Relaxed structures: YRu2Ga2B

In YRu2Ga2B, one Ru atom in 8 was replaced by Mn, Cu or Au. All runs used one cell of 24 atoms, in which the atoms and the lattice relaxed.

YRu2Ga2B (P4/mmm), relaxed in PBEsol:
{"group": "P4/mmm", "cell": {"a": 4.135, "c": 5.379}, "sites": [["B", "1b", 0, 0, 0.5], ["Ga", "2h", 0.5, 0.5, 0.2273], ["Ru", "2e", 0, 0.5, 0.5], ["Y", "1a", 0, 0, 0]]}

YRu2Ga2B (P4/mmm), relaxed in r2SCAN+rVV10:
{"group": "P4/mmm", "cell": {"a": 4.148, "c": 5.392}, "sites": [["B", "1b", 0, 0, 0.5], ["Ga", "2h", 0.5, 0.5, 0.2281], ["Ru", "2e", 0, 0.5, 0.5], ["Y", "1a", 0, 0, 0]]}

Mn substituting for Ru in YRu2Ga2B (P4/mmm), 1 in 8, relaxed in r2SCAN:
{"group": "Immm", "cell": {"a": 8.273, "b": 8.292, "c": 10.792}, "sites": [["B", "4e", 0.2423, 0, 0], ["B", "4f", 0.2499, 0.5, 0], ["Ga", "8l", 0, 0.2435, 0.1346], ["Ga", "8l", 0, 0.2508, 0.3641], ["Mn", "2a", 0, 0, 0], ["Ru", "2b", 0, 0.5, 0.5], ["Ru", "2c", 0, 0, 0.5], ["Ru", "2d", 0, 0.5, 0], ["Ru", "8n", 0.2494, 0.249, 0], ["Y", "8m", 0.2484, 0.5, 0.2493]]}

Mn substituting for Ru in YRu2Ga2B (P4/mmm), 1 in 8, relaxed in PBEsol:
{"group": "Immm", "cell": {"a": 8.226, "b": 8.246, "c": 10.727}, "sites": [["B", "4e", 0.2424, 0, 0], ["B", "4f", 0.2499, 0.5, 0], ["Ga", "8l", 0, 0.243, 0.1349], ["Ga", "8l", 0, 0.2507, 0.3634], ["Mn", "2a", 0, 0, 0], ["Ru", "2b", 0, 0.5, 0.5], ["Ru", "2c", 0, 0, 0.5], ["Ru", "2d", 0, 0.5, 0], ["Ru", "8n", 0.2494, 0.2492, 0], ["Y", "8m", 0.248, 0.5, 0.2492]]}

Mn substituting for Ru in YRu2Ga2B (P4/mmm), 1 in 8, relaxed in r2SCAN+rVV10:
{"group": "Immm", "cell": {"a": 8.253, "b": 8.272, "c": 10.754}, "sites": [["B", "4e", 0.2423, 0, 0], ["B", "4f", 0.2499, 0.5, 0], ["Ga", "8l", 0, 0.2435, 0.1347], ["Ga", "8l", 0, 0.2508, 0.3639], ["Mn", "2a", 0, 0, 0], ["Ru", "2b", 0, 0.5, 0.5], ["Ru", "2c", 0, 0, 0.5], ["Ru", "2d", 0, 0.5, 0], ["Ru", "8n", 0.2494, 0.249, 0], ["Y", "8m", 0.2483, 0.5, 0.2493]]}

Cu substituting for Ru in YRu2Ga2B (P4/mmm), 1 in 8, relaxed in r2SCAN:
{"group": "Immm", "cell": {"a": 8.278, "b": 8.305, "c": 10.852}, "sites": [["B", "4g", 0, 0.2504, 0], ["B", "4h", 0, 0.2525, 0.5], ["Cu", "2b", 0, 0.5, 0.5], ["Ga", "8m", 0.2483, 0.5, 0.1373], ["Ga", "8m", 0.2498, 0.5, 0.365], ["Ru", "2a", 0, 0, 0], ["Ru", "2c", 0, 0, 0.5], ["Ru", "2d", 0, 0.5, 0], ["Ru", "8n", 0.2469, 0.2492, 0.5], ["Y", "8l", 0, 0.2455, 0.2484]]}

Cu substituting for Ru in YRu2Ga2B (P4/mmm), 1 in 8, relaxed in PBEsol:
{"group": "Immm", "cell": {"a": 8.232, "b": 8.254, "c": 10.787}, "sites": [["B", "4g", 0, 0.2503, 0], ["B", "4h", 0, 0.2526, 0.5], ["Cu", "2b", 0, 0.5, 0.5], ["Ga", "8m", 0.2484, 0.5, 0.1381], ["Ga", "8m", 0.2492, 0.5, 0.3646], ["Ru", "2a", 0, 0, 0], ["Ru", "2c", 0, 0, 0.5], ["Ru", "2d", 0, 0.5, 0], ["Ru", "8n", 0.2473, 0.249, 0.5], ["Y", "8l", 0, 0.2457, 0.2483]]}

Cu substituting for Ru in YRu2Ga2B (P4/mmm), 1 in 8, relaxed in r2SCAN+rVV10:
{"group": "Immm", "cell": {"a": 8.258, "b": 8.284, "c": 10.813}, "sites": [["B", "4g", 0, 0.2504, 0], ["B", "4h", 0, 0.2526, 0.5], ["Cu", "2b", 0, 0.5, 0.5], ["Ga", "8m", 0.2483, 0.5, 0.1376], ["Ga", "8m", 0.2495, 0.5, 0.3648], ["Ru", "2a", 0, 0, 0], ["Ru", "2c", 0, 0, 0.5], ["Ru", "2d", 0, 0.5, 0], ["Ru", "8n", 0.247, 0.2492, 0.5], ["Y", "8l", 0, 0.2456, 0.2485]]}

Au substituting for Ru in YRu2Ga2B (P4/mmm), 1 in 8, relaxed in r2SCAN:
{"group": "Immm", "cell": {"a": 8.3, "b": 8.31, "c": 11.004}, "sites": [["Au", "2b", 0, 0.5, 0.5], ["B", "4g", 0, 0.25, 0], ["B", "4h", 0, 0.2416, 0.5], ["Ga", "8m", 0.2367, 0, 0.142], ["Ga", "8m", 0.2481, 0.5, 0.1354], ["Ru", "2a", 0, 0, 0], ["Ru", "2c", 0, 0, 0.5], ["Ru", "2d", 0, 0.5, 0], ["Ru", "8n", 0.247, 0.2535, 0.5], ["Y", "8l", 0, 0.2463, 0.2481]]}

Au substituting for Ru in YRu2Ga2B (P4/mmm), 1 in 8, relaxed in PBEsol:
{"group": "Immm", "cell": {"a": 8.255, "b": 8.267, "c": 10.929}, "sites": [["Au", "2b", 0, 0.5, 0.5], ["B", "4g", 0, 0.25, 0], ["B", "4h", 0, 0.2421, 0.5], ["Ga", "8m", 0.237, 0, 0.1422], ["Ga", "8m", 0.2483, 0.5, 0.1361], ["Ru", "2a", 0, 0, 0], ["Ru", "2c", 0, 0, 0.5], ["Ru", "2d", 0, 0.5, 0], ["Ru", "8n", 0.2475, 0.253, 0.5], ["Y", "8l", 0, 0.2468, 0.2482]]}

Au substituting for Ru in YRu2Ga2B (P4/mmm), 1 in 8, relaxed in r2SCAN+rVV10:
{"group": "Immm", "cell": {"a": 8.279, "b": 8.289, "c": 10.963}, "sites": [["Au", "2b", 0, 0.5, 0.5], ["B", "4g", 0, 0.25, 0], ["B", "4h", 0, 0.2417, 0.5], ["Ga", "8m", 0.2369, 0, 0.1421], ["Ga", "8m", 0.2481, 0.5, 0.1356], ["Ru", "2a", 0, 0, 0], ["Ru", "2c", 0, 0, 0.5], ["Ru", "2d", 0, 0.5, 0], ["Ru", "8n", 0.247, 0.2535, 0.5], ["Y", "8l", 0, 0.2466, 0.2482]]}
